Relaxed point defects in Sc2Si2O7 (P41212)

Each is one defect in a periodic cell, named by the atoms that it adds and removes. Nearby atoms may have rearranged, and its site needn't be the most stable one. Unless it was free, the lattice is the bulk crystal's, which may come from another functional.

F in place of one O atom (FO55Sc16Si16, charge +1), loosely relaxed in HSE06:
88
Lattice="6.365 6.365 0 -6.365 6.365 0 0 0 11.6231" pbc="T T T"
O -4.348 5.483 0.534
O 2.014 5.486 0.543
O -0.359 4.225 0.827
O -0.364 10.59 0.822
Sc -2.375 5.447 1.346
Sc 3.998 5.451 1.344
Si 0.638 5.411 1.396
O -0.457 6.602 1.409
O 5.905 6.6 1.406
Si 0.638 11.776 1.382
Sc -0.806 2.27 1.55
O -2.717 3.413 1.48
Si -3.817 8.595 1.52
Si 2.549 8.591 1.505
O -2.718 9.781 1.493
Sc -0.808 8.641 1.555
O -2.817 7.405 2.076
O 3.548 7.405 2.072
O 1.167 2.304 2.365
O 1.173 8.665 2.361
O 1.158 5.184 2.928
O 1.161 11.543 2.908
O -2.303 5.196 3.429
O 4.057 5.199 3.432
O -1.039 2.82 3.738
O -1.047 9.177 3.739
Sc -2.284 7.17 4.217
Sc 4.1 7.167 4.223
Si -2.23 3.822 4.285
O -3.431 9.088 4.309
O 2.952 9.08 4.331
Si -2.24 10.183 4.278
O -0.231 0.462 4.405
Sc 0.91 2.374 4.437
Si -5.417 5.716 4.427
Si 0.951 5.727 4.443
O -0.236 6.829 4.441
Sc 0.918 8.748 4.43
O -4.222 6.715 4.979
O 2.138 6.727 5.021
O 0.869 4.372 5.336
O 0.87 10.703 5.288
O -2.003 4.379 5.801
O 4.333 4.357 5.801
O 4.379 7.245 6.333
O -2.042 7.297 6.335
O 0.387 2.111 6.654
O 0.414 8.462 6.684
Sc 2.507 7.345 7.146
Si -0.625 0.929 7.204
O -5.895 6.113 7.232
F 0.288 6.13 7.222
Sc -4.013 7.262 7.155
Si -0.729 7.45 7.21
O 2.721 2.934 7.315
Si -2.516 4.162 7.326
Si 3.792 4.151 7.317
O 2.759 9.332 7.306
Sc 0.839 3.967 7.394
Sc 0.826 10.47 7.379
O 2.728 5.324 7.83
O -3.526 5.338 7.88
O -1.133 4.082 8.169
O -1.19 10.435 8.162
O -1.172 7.537 8.737
O 5.181 7.523 8.711
O -4.052 7.527 9.247
O 2.296 7.53 9.217
O 1.038 3.525 9.543
O 1.039 9.904 9.53
Si 2.239 2.537 10.102
O -2.942 3.641 10.101
O 3.415 3.652 10.116
Sc -4.09 5.559 10.075
Sc 2.278 5.556 10.088
Si 2.234 8.907 10.083
O 0.247 5.903 10.177
Si 5.418 7 10.242
O 0.237 12.265 10.202
Sc -0.912 3.984 10.285
Si -0.943 6.995 10.267
Sc -0.911 10.36 10.275
O -2.13 5.989 10.796
O 4.227 6 10.785
O -0.875 2.016 11.082
O -0.875 8.383 11.09
O -4.343 8.368 11.62
O 2.023 8.363 11.602

F in place of one O atom (FO55Sc16Si16, charge -1), relaxed in HSE06:
88
Lattice="6.365 6.365 0 -6.365 6.365 0 0 0 11.6231" pbc="T T T"
O 2.023 8.376 0.012
O 2.033 5.455 0.52
O -4.325 5.472 0.551
O -0.361 4.214 0.83
O -0.351 10.583 0.834
Sc -2.35 5.444 1.349
Sc 3.997 5.444 1.338
Si 0.653 5.403 1.363
O -0.447 6.59 1.394
O 5.91 6.599 1.399
Si 0.645 11.777 1.375
O -2.719 3.412 1.506
Si -3.812 8.586 1.516
Si 2.543 8.594 1.537
O -2.712 9.771 1.467
Sc -0.817 2.261 1.558
Sc -0.802 8.625 1.553
O -2.805 7.401 2.066
O 3.543 7.398 2.072
O 1.166 2.296 2.353
O 1.161 8.664 2.381
O 1.171 5.194 2.893
O 1.149 11.551 2.903
O -2.326 5.191 3.437
O 4.04 5.192 3.411
O -1.054 2.824 3.721
O -1.058 9.2 3.765
Si -2.25 3.811 4.287
O -0.269 6.84 4.349
Sc 4.052 7.145 4.267
Sc -2.301 7.18 4.262
O -3.448 9.108 4.286
O 2.931 9.072 4.309
Si -2.255 10.204 4.311
O -0.288 0.45 4.38
Si -5.454 5.731 4.416
Si 0.909 5.74 4.408
Sc 0.885 2.388 4.465
Sc 0.885 8.726 4.506
O -4.277 6.757 4.932
O 2.095 6.732 4.984
O 0.815 4.374 5.262
O 0.876 10.726 5.279
O -2.043 4.345 5.806
O 4.28 4.433 5.806
O -2.128 7.247 6.312
O 4.306 7.222 6.353
O 0.258 2.162 6.587
O 0.342 8.526 6.662
Sc -4.074 7.27 7.115
Si -0.674 0.944 7.178
O 2.542 2.937 7.236
O -5.886 6.173 7.158
Sc 2.37 7.208 7.201
Si -1.207 8.239 7.247
Si -2.544 4.12 7.337
F 0.626 6.081 7.278
O 2.739 9.276 7.326
Sc 0.853 4.073 7.359
Si -2.404 10.253 7.367
Sc 0.85 10.512 7.391
O 2.853 5.195 7.933
O -3.587 5.289 7.879
O -1.164 4.079 8.186
O -1.071 10.806 8.295
O -1.14 1.17 8.721
O -1.14 7.508 8.714
O -4.037 7.508 9.23
O 2.341 7.509 9.277
O 1.055 3.512 9.58
O 1.067 9.899 9.564
Sc 2.32 5.496 10.002
Si 2.253 2.508 10.094
O -2.927 3.636 10.145
O 3.468 3.57 10.091
Sc -4.057 5.554 10.071
Si 2.254 8.897 10.111
O 0.268 5.883 10.202
Si -0.913 6.995 10.22
Si 5.435 6.992 10.24
Sc -0.891 3.992 10.26
Sc -0.873 10.386 10.273
O 0.298 12.308 10.265
O -2.11 5.995 10.787
O 4.257 5.97 10.788
O -0.893 2.007 11.092
O -0.833 8.364 11.092
O -4.332 8.339 11.616

F in place of one O atom (FO55Sc16Si16, atomic moments summing to 0.8 μB), relaxed in HSE06:
88
Lattice="6.365 6.365 0 -6.365 6.365 0 0 0 11.6231" pbc="T T T"
O -4.325 8.308 0.028
O -4.365 5.464 0.541
O 1.995 5.47 0.52
O -0.384 4.222 0.843
O -0.377 10.584 0.822
Sc -2.384 5.443 1.344
Sc 3.955 5.449 1.3
Si 0.627 5.416 1.372
O -0.477 6.604 1.403
O 5.893 6.599 1.413
Si 0.619 11.772 1.385
O -2.723 3.412 1.486
Si -3.822 8.584 1.548
Si 2.544 8.591 1.499
O -2.726 9.771 1.497
Sc -0.81 2.265 1.551
Sc -0.811 8.641 1.551
O -2.825 7.394 2.108
O 3.535 7.4 2.063
O 1.16 2.313 2.386
O 1.171 8.667 2.36
O 1.169 5.225 2.902
O 1.156 11.547 2.908
O -2.297 5.189 3.43
O 4.049 5.199 3.408
O -1.047 2.808 3.744
O -1.038 9.185 3.717
Sc -2.28 7.166 4.227
Sc 4.107 7.163 4.216
Si -2.229 3.819 4.293
O -3.421 9.088 4.314
O 2.948 9.084 4.331
Si -2.233 10.186 4.254
O -0.231 0.461 4.406
Si -5.413 5.726 4.428
Si 0.956 5.741 4.426
O -0.232 6.847 4.422
Sc 0.917 8.752 4.436
Sc 0.905 2.408 4.488
O -4.211 6.711 4.981
O 2.144 6.74 5.012
O 0.865 4.384 5.295
O 0.882 10.709 5.282
O -2.004 4.388 5.801
O -1.981 10.726 5.768
O -2.033 7.305 6.335
O 4.406 7.289 6.316
O 0.433 2.102 6.66
O 0.412 8.489 6.676
Sc 2.534 7.354 7.146
Si -0.602 0.951 7.203
O -5.898 6.108 7.237
F 0.283 6.161 7.195
Sc -4.017 7.29 7.162
Si -0.722 7.471 7.214
O 2.785 2.946 7.32
Si -2.506 4.177 7.333
Si 3.851 4.157 7.287
O 2.769 9.345 7.3
Sc 0.85 10.478 7.379
Sc 0.923 4.057 7.464
O 2.859 5.373 7.784
O -3.539 5.344 7.869
O -1.145 4.111 8.19
O -1.148 10.418 8.151
O -1.174 7.546 8.741
O 5.178 7.526 8.707
O -4.055 7.501 9.25
O 2.256 7.54 9.198
O 1.036 9.918 9.536
O 1.01 3.445 9.637
Sc 2.213 5.465 9.978
Si 2.237 2.491 10.135
O -2.953 3.634 10.11
O 3.422 3.588 10.104
Sc -4.105 5.541 10.076
Si 2.221 8.9 10.079
O 0.185 5.881 10.216
Si 5.397 6.982 10.237
O 0.237 12.267 10.202
Sc -0.916 3.971 10.273
Si -0.971 6.991 10.274
Sc -0.927 10.362 10.264
O -2.181 6.017 10.812
O 4.225 5.957 10.761
O -0.915 1.99 11.097
O -0.879 8.381 11.093
O 2.007 8.37 11.603
